Relaxed structures from a DFT study of an ordered monolayer of the carboxylic acid C12H22O2 (R-COOH → RCOO* + H*, R = undec-10-enyl, H* on a surface anion) on bare monoclinic HfO2(-111)

They can include metastable forms, forms that only their symmetry keeps from distorting, and reference structures, such as a clean host or a free molecule. Many lattices were held, and may come from another functional. Learned potentials proposed many of the starting structures, and made any amorphous part.

A slab (24 C, 44 H, 12 Hf and 28 O atoms), relaxed in rev-vdW-DF2 with the first 12 atoms held:
108
Lattice="6.2653 3.6776 0 -5.6051 3.6776 0 0 0 42" pbc="T T F"
O -3.946 3.174 1
O 4.985 4.093 1.448
O -1.22 4.177 1.553
Hf -2.428 2.306 1.904
O 2.559 4.306 1.949
O 1.771 1.988 2.136
Hf 3.791 2.556 2.16
Hf 0.645 3.773 2.445
Hf -5.026 3.994 2.425
O 0.221 5.776 2.943
O -0.571 2.208 3.154
O -3.358 3.061 3.492
O 3.737 2.909 4.126
O 1.034 3.855 4.504
O 0.228 0.268 4.739
Hf -0.121 5.71 5.055
O -1.39 4.098 5.201
Hf -0.282 2.262 5.289
Hf -3.333 3.5 5.479
O -2.213 1.679 5.576
Hf 2.786 3.779 5.749
O 1.781 1.829 6.008
O 1.642 5.604 6.274
O 4.461 2.851 6.629
O -0.234 2.698 7.331
O -2.979 3.627 7.662
O 2.419 3.666 7.862
Hf 1.456 1.721 8.118
O 0.188 0.137 8.256
Hf 1.972 5.676 8.417
Hf 4.51 3.296 8.647
O 0.019 5.079 8.695
Hf -1.252 3.475 8.959
O -2.284 1.589 9.073
O -2.433 5.367 9.433
O 0.486 2.507 9.783
H -2.658 5.344 10.486
O 1.761 6.174 10.49
H 0.481 2.273 10.728
O 5.231 3.227 10.714
O -1.428 3.456 11.174
C 0.723 6.473 11.187
O -2.883 5.041 11.852
C -2.089 4.074 12.085
H 1.114 4.132 12.534
H 2.615 5.045 12.559
C 0.84 6.273 12.674
C 1.612 4.995 13.015
H -4.902 3.482 13.081
H -0.175 6.275 13.104
H -1.572 1.536 13.351
H -0.082 2.478 13.391
C -1.888 3.673 13.536
C -1.091 2.404 13.836
H -2.891 3.617 13.995
H -1.411 4.544 14.025
H 1.996 2.619 14.403
H 3.496 3.536 14.42
C 1.72 4.762 14.517
C 2.487 3.491 14.874
H 0.707 4.715 14.963
H 2.208 5.633 14.993
H 0.794 0.93 15.31
H 5.543 3.705 15.343
C -0.975 2.18 15.351
C -0.216 0.916 15.763
H -1.99 2.149 15.792
H -0.484 3.06 15.808
H -1.257 5.675 16.304
C 2.609 3.281 16.381
H -2.79 4.804 16.355
C 3.345 2.002 16.773
H 1.597 3.272 16.831
H 3.122 4.151 16.832
H -3.96 3.133 17.236
C -0.087 0.755 17.282
H 0.767 5.954 17.299
H -1.095 0.769 17.74
H 0.439 1.633 17.7
C 1.302 6.833 17.705
H -0.394 4.203 18.194
H -1.934 3.353 18.32
C -2.109 5.516 18.284
H 4.038 2.711 18.692
C -1.383 4.236 18.693
H 2.497 1.864 18.761
H 1.649 4.516 19.185
H 3.187 5.377 19.185
C 1.454 6.675 19.22
H -4.262 3.866 19.632
C 2.17 5.385 19.624
H 0.454 6.71 19.693
H 0.49 2.695 19.96
C -1.179 4.124 20.207
H -0.674 5.05 20.548
C -0.354 2.941 20.619
H -2.153 4.115 20.729
H 4.039 3.862 20.939
C 2.295 5.197 21.142
C 3.114 3.995 21.515
H -3.49 2.427 21.558
H 1.299 5.132 21.613
C -0.531 2.209 21.721
H 0.138 1.381 21.968
H -1.342 2.409 22.426
C 2.822 3.123 22.483
H 3.482 2.282 22.713
H 1.913 3.218 23.083

A slab (24 C, 44 H, 12 Hf and 28 O atoms), relaxed in rev-vdW-DF2 with the first 12 atoms held:
108
Lattice="6.2653 3.6776 0 -5.6051 3.6776 0 0 0 42" pbc="T T F"
O -3.946 3.174 1
O 4.985 4.093 1.448
O -1.22 4.177 1.553
Hf -2.428 2.306 1.904
O 2.559 4.306 1.949
O 1.771 1.988 2.136
Hf 3.791 2.556 2.16
Hf 0.645 3.773 2.445
Hf -5.026 3.994 2.425
O 0.221 5.776 2.943
O -0.571 2.208 3.154
O -3.358 3.061 3.492
O 3.727 2.894 4.121
O 1.031 3.837 4.506
O 0.241 0.282 4.738
Hf -0.117 5.708 5.04
O -1.385 4.101 5.238
Hf -0.28 2.26 5.316
O -2.219 1.68 5.545
Hf -3.334 3.496 5.484
Hf 2.786 3.787 5.738
O 1.797 1.823 6.071
O 1.624 5.607 6.255
O 4.49 2.896 6.59
O -0.274 2.653 7.365
O -2.986 3.477 7.685
O 2.48 3.748 7.849
Hf 1.457 1.711 8.171
O 0.2 0.133 8.345
Hf 1.934 5.686 8.426
Hf 4.484 3.187 8.607
O 0.018 5.084 8.579
Hf -1.261 3.584 8.982
O -2.369 5.366 9.209
O -2.307 1.543 9.357
O 0.508 2.612 9.792
H -2.269 1.566 10.341
O 1.647 5.95 10.516
H 0.771 2.366 10.702
O 5.182 3.167 10.696
O -1.661 3.461 11.094
C 0.632 6.348 11.201
O -3.401 4.734 11.827
C -2.424 3.996 12.029
H 2.403 4.841 12.572
H 0.847 4.023 12.652
C 0.716 6.181 12.688
H -4.985 3.374 13.069
C 1.416 4.876 13.064
H -0.303 6.245 13.102
H -0.338 2.305 13.26
H -1.898 1.495 13.385
C -2.031 3.665 13.474
C -1.311 2.345 13.78
H -1.403 4.509 13.819
H -2.954 3.74 14.074
H 3.275 3.372 14.412
H 1.723 2.554 14.519
C 1.59 4.711 14.565
C 2.295 3.408 14.926
H 2.161 5.569 14.967
H 0.604 4.753 15.068
H 0.573 0.803 15.227
C -1.108 2.173 15.296
H 5.27 3.685 15.359
C -0.414 0.875 15.723
H -0.529 3.033 15.683
H -2.092 2.234 15.801
H -1.447 5.547 16.301
C 2.494 3.245 16.427
H -3.018 4.761 16.444
C 3.18 1.939 16.817
H 3.08 4.099 16.816
H 1.512 3.309 16.935
C -0.225 0.755 17.24
H -4.164 3.048 17.176
H 0.528 5.947 17.315
H 0.363 1.617 17.606
H -1.21 0.837 17.742
C 1.117 6.81 17.677
H -0.556 4.106 18.197
C -2.215 5.484 18.322
H -2.12 3.318 18.393
H 3.985 2.666 18.683
C -1.524 4.186 18.73
H 2.416 1.888 18.841
H 3.004 5.33 19.124
H 1.443 4.518 19.201
C 1.316 6.684 19.191
H -4.357 3.864 19.562
C 2.005 5.381 19.6
H 0.336 6.765 19.699
H 0.365 2.635 19.974
C -1.273 4.096 20.239
H -0.736 5.016 20.544
C -0.463 2.902 20.646
H -2.23 4.12 20.79
H 3.91 3.874 20.893
C 2.18 5.222 21.116
H -3.579 2.454 21.497
C 2.997 4.018 21.485
H 1.2 5.181 21.624
C -0.636 2.182 21.756
H 0.02 1.342 21.999
H -1.434 2.4 22.471
C 2.718 3.156 22.465
H 3.377 2.313 22.689
H 1.82 3.261 23.08

A slab (24 C, 44 H, 12 Hf and 28 O atoms), relaxed in rev-vdW-DF2 with the first 12 atoms held:
108
Lattice="6.2653 3.6776 0 -5.6051 3.6776 0 0 0 42" pbc="T T F"
O -3.946 3.174 1
O 4.985 4.093 1.448
O -1.22 4.177 1.553
Hf -2.428 2.306 1.904
O 2.559 4.306 1.949
O 1.771 1.988 2.136
Hf 3.791 2.556 2.16
Hf 0.645 3.773 2.445
Hf -5.026 3.994 2.425
O 0.221 5.776 2.943
O -0.571 2.208 3.154
O -3.358 3.061 3.492
O 3.734 2.912 4.121
O 1.035 3.845 4.505
O 0.24 0.278 4.743
Hf -0.117 5.706 5.04
O -1.392 4.098 5.203
Hf -0.28 2.262 5.303
Hf -3.334 3.495 5.486
O -2.214 1.677 5.561
Hf 2.783 3.791 5.743
O 1.801 1.831 6.054
O 1.622 5.604 6.273
O 4.465 2.848 6.599
O -0.262 2.709 7.334
O -2.969 3.49 7.681
O 2.491 3.777 7.878
O 0.179 0.154 8.248
Hf 1.475 1.719 8.155
Hf 1.942 5.74 8.455
Hf 4.472 3.199 8.606
O 0.053 5.111 8.674
Hf -1.206 3.575 8.977
O -2.367 5.359 9.24
O -2.334 1.613 9.409
O 0.492 2.517 9.733
H -2.316 1.55 10.39
H 0.836 2.945 10.6
O 5.186 3.299 10.607
O 1.729 6.299 10.59
O -1.356 3.644 11.206
C 0.679 6.725 11.196
O 0.802 3.662 11.909
C -0.445 3.654 12.129
H 4.479 4.503 12.743
C 0.66 6.958 12.692
H 4.164 2.781 12.77
H 0.678 0.45 12.904
C 4.834 3.554 13.186
H 1.112 6.073 13.174
H -2.876 2.93 13.532
C -0.834 3.618 13.592
H -2.713 4.686 13.557
H -0.428 2.664 13.981
C -2.295 3.754 13.98
H -0.225 4.393 14.091
H 2.56 3.001 14.587
H 2.788 4.743 14.622
C 4.635 3.615 14.699
H -1.034 0.759 15.139
C 3.158 3.799 15.067
H -0.59 6.364 15.169
C -2.436 3.747 15.504
H 1.305 1.154 15.601
H -4.485 3.076 15.572
H -2.003 2.809 15.904
H -1.818 4.562 15.929
C -3.87 3.891 15.997
H 0.829 3.151 16.478
H 1.025 4.905 16.514
C 2.894 3.807 16.572
C 1.418 3.964 16.945
H 3.279 2.868 17.016
H 3.477 4.618 17.047
C -3.998 3.876 17.521
H -0.261 1.279 17.598
H 0.214 6.883 17.559
H -3.57 2.933 17.912
C 0.163 0.338 18
H -3.382 4.687 17.953
H -0.873 3.287 18.384
C 1.186 3.955 18.456
H -0.696 5.04 18.489
H 1.594 3.016 18.877
C -0.28 4.086 18.868
H 1.772 4.768 18.925
C -0.005 0.323 19.52
H -1.899 1.373 19.492
H 4.216 3.294 19.538
C 4.799 4.14 19.949
H 1.072 6.738 19.933
H 0.599 1.136 19.966
H -2.602 3.439 20.176
C -0.472 4.003 20.387
H 0.008 3.067 20.737
C -1.909 3.996 20.821
H 0.075 4.821 20.89
H 2.518 3.454 21.323
C 4.593 4.186 21.468
C 3.14 4.19 21.848
H -1.165 1.385 21.907
H 5.081 3.292 21.905
C -2.39 4.563 21.929
H -3.446 4.482 22.199
H -1.75 5.12 22.619
C 2.574 4.986 22.759
H 1.51 4.913 22.997
H -3.111 2.056 23.305

A slab (12 C, 22 H, 12 Hf and 26 O atoms), relaxed in rev-vdW-DF2 with the first 12 atoms held:
72
Lattice="6.2653 3.6776 0 -5.6051 3.6776 0 0 0 42" pbc="T T F"
O -3.946 3.174 1
O 4.985 4.093 1.448
O -1.22 4.177 1.553
Hf -2.428 2.306 1.904
O 2.559 4.306 1.949
O 1.771 1.988 2.136
Hf 3.791 2.556 2.16
Hf 0.645 3.773 2.445
Hf -5.026 3.994 2.425
O 0.221 5.776 2.943
O -0.571 2.208 3.154
O -3.358 3.061 3.492
O 3.733 2.902 4.126
O 1.035 3.856 4.503
O 0.229 0.273 4.74
Hf -0.109 5.704 5.029
O -1.388 4.1 5.204
Hf -0.287 2.262 5.314
Hf -3.338 3.507 5.489
O -2.218 1.675 5.582
Hf 2.76 3.787 5.745
O 1.782 1.823 6.044
O 1.626 5.616 6.286
O 4.481 2.858 6.598
O -0.216 2.744 7.339
O -2.99 3.585 7.65
O 2.405 3.683 7.831
Hf 1.488 1.728 8.194
O 0.221 0.133 8.436
Hf 4.504 3.222 8.539
Hf 2.038 5.678 8.458
Hf -1.264 3.535 8.942
O 0.103 5.113 8.865
O -2.2 1.508 9
O -2.342 5.393 9.284
O 0.468 2.579 9.852
O -4.017 2.638 10.516
H 0.333 2.074 10.673
O -1.908 3.202 11.056
C -3 2.597 11.302
H 3.992 3.757 11.329
C 4.134 4.187 12.339
H -0.63 5.245 12.261
H -1.085 0.863 12.391
C 3.177 5.383 12.513
H 2.142 5.027 12.611
H 2.885 2.656 13.193
H 0.014 2.924 13.182
C -0.673 5.646 13.292
H -2.82 2.263 13.426
C 3.891 3.083 13.363
H 0.328 6.068 13.509
H -1.989 4.126 14.071
C 0.032 3.359 14.2
H 0.905 0.68 14.306
H 1.051 3.759 14.35
C -0.971 4.51 14.267
H 3.875 3.516 14.383
H -1.227 1.817 15.063
C -0.236 2.274 15.243
C 0.834 1.185 15.29
H -0.994 4.912 15.301
H 1.82 1.655 15.464
H -0.302 2.745 16.245
H 0.296 6.951 16.185
C -5.03 3.821 16.388
H 1.275 4.71 16.501
C -3.9 2.851 16.561
C 2.249 5.199 16.599
H -2.903 3.3 16.672
H 3.116 4.55 16.745
H 0.424 0.687 17.342

A slab (12 C, 22 H, 12 Hf and 26 O atoms), relaxed in rev-vdW-DF2 with the first 12 atoms held:
72
Lattice="6.2653 3.6776 0 -5.6051 3.6776 0 0 0 42" pbc="T T F"
O -3.946 3.174 1
O 4.985 4.093 1.448
O -1.22 4.177 1.553
Hf -2.428 2.306 1.904
O 2.559 4.306 1.949
O 1.771 1.988 2.136
Hf 3.791 2.556 2.16
Hf 0.645 3.773 2.445
Hf -5.026 3.994 2.425
O 0.221 5.776 2.943
O -0.571 2.208 3.154
O -3.358 3.061 3.492
O 3.733 2.903 4.126
O 1.035 3.856 4.503
O 0.229 0.274 4.74
Hf -0.108 5.704 5.029
O -1.389 4.1 5.203
Hf -0.286 2.263 5.314
Hf -3.339 3.506 5.489
O -2.217 1.675 5.583
Hf 2.76 3.789 5.744
O 1.782 1.823 6.045
O 1.626 5.616 6.288
O 4.48 2.857 6.598
O -0.217 2.749 7.339
O -2.985 3.581 7.654
O 2.407 3.689 7.829
Hf 1.487 1.728 8.192
O -5.381 3.807 8.425
Hf 4.505 3.226 8.538
Hf 2.041 5.68 8.463
Hf -1.259 3.546 8.944
O 0.105 5.121 8.877
O -2.199 1.502 9.021
O -2.344 5.403 9.282
O 0.458 2.573 9.828
O -3.991 2.645 10.527
H 0.384 2.174 10.713
O -1.887 3.224 11.059
H 2.372 3.644 11.225
C -2.94 2.537 11.259
H 1.444 1.402 12.213
C 2.278 4.101 12.226
H 1.266 4.543 12.257
H 4.345 4.776 12.416
C 3.327 5.201 12.381
C 1.326 1.934 13.178
H 0.331 2.423 13.157
H 3.405 2.527 13.196
H 0.895 6.746 13.24
H -3.066 2.066 13.337
C 2.412 3.007 13.285
C -5.37 3.555 14.236
C 1.368 0.904 14.308
H 2.378 3.46 14.296
H -3.259 4.064 14.291
H 5.53 4.08 14.317
H -0.198 4.69 14.264
H -1.147 2.52 15.184
H 1.324 1.42 15.286
C -0.159 5.144 15.274
H 1.945 5.639 15.255
C 0.975 6.168 15.33
H -1.13 5.652 15.418
C -1.044 2.955 16.188
H 0.997 3.579 16.201
C -0.009 4.031 16.321
H 0.979 6.663 16.32
H -2.562 1.713 17.004
C -1.827 2.504 17.171
H -0.039 4.458 17.339
H -1.761 2.91 18.185

A slab (12 C, 22 H, 12 Hf and 26 O atoms), relaxed in rev-vdW-DF2 with the first 12 atoms held:
72
Lattice="6.2653 3.6776 0 -5.6051 3.6776 0 0 0 42" pbc="T T F"
O -3.946 3.174 1
O 4.985 4.093 1.448
O -1.22 4.177 1.553
Hf -2.428 2.306 1.904
O 2.559 4.306 1.949
O 1.771 1.988 2.136
Hf 3.791 2.556 2.16
Hf 0.645 3.773 2.445
Hf -5.026 3.994 2.425
O 0.221 5.776 2.943
O -0.571 2.208 3.154
O -3.358 3.061 3.492
O 3.733 2.901 4.126
O 1.033 3.854 4.504
O 0.23 0.273 4.739
Hf -0.11 5.704 5.032
O -1.387 4.1 5.211
Hf -0.287 2.26 5.312
Hf -3.339 3.502 5.489
O -2.219 1.674 5.574
Hf 2.761 3.79 5.744
O 1.785 1.822 6.042
O 1.625 5.616 6.285
O 4.48 2.86 6.603
O -0.231 2.719 7.34
O -2.984 3.576 7.655
O 2.401 3.693 7.827
Hf 1.485 1.729 8.177
O -5.379 3.809 8.411
Hf 4.509 3.233 8.547
Hf 2.044 5.677 8.468
Hf -1.264 3.531 8.947
O 0.105 5.119 8.898
O -2.209 1.506 9.032
O -2.353 5.409 9.271
O 0.449 2.552 9.84
H 0.896 2.938 10.612
O 2.165 6.303 10.555
O -2.007 3.361 11.005
C -3.199 3.073 11.351
H 0.614 1.198 11.921
H 2.225 1.841 12.3
C 1.417 1.183 12.678
C -3.637 3.421 12.752
H -0.342 3.209 12.941
H 1.834 6.407 13.073
H -2.787 3.359 13.448
H 1.228 3.822 13.475
C 0.373 3.186 13.786
C 0.87 1.75 13.985
H -1.447 5.296 13.952
H 0.036 1.115 14.338
H 0.144 5.854 14.457
H 1.643 1.719 14.776
C -0.726 5.256 14.791
H 3.111 3.686 14.914
C -0.291 3.805 15.017
H -1.172 3.203 15.309
H 4.655 4.3 15.513
C 3.793 3.665 15.786
H 1.914 5.718 15.788
H 0.401 3.759 15.879
C -1.343 5.909 16.029
H -2.198 5.296 16.371
C 2.507 5.64 16.709
H -0.607 5.895 16.856
C 3.078 4.283 16.996
H -4.079 4.001 17.197
H 2.253 3.602 17.291
C -3.612 3.051 17.469
H 3.762 4.334 17.861
H -3.028 3.032 18.394
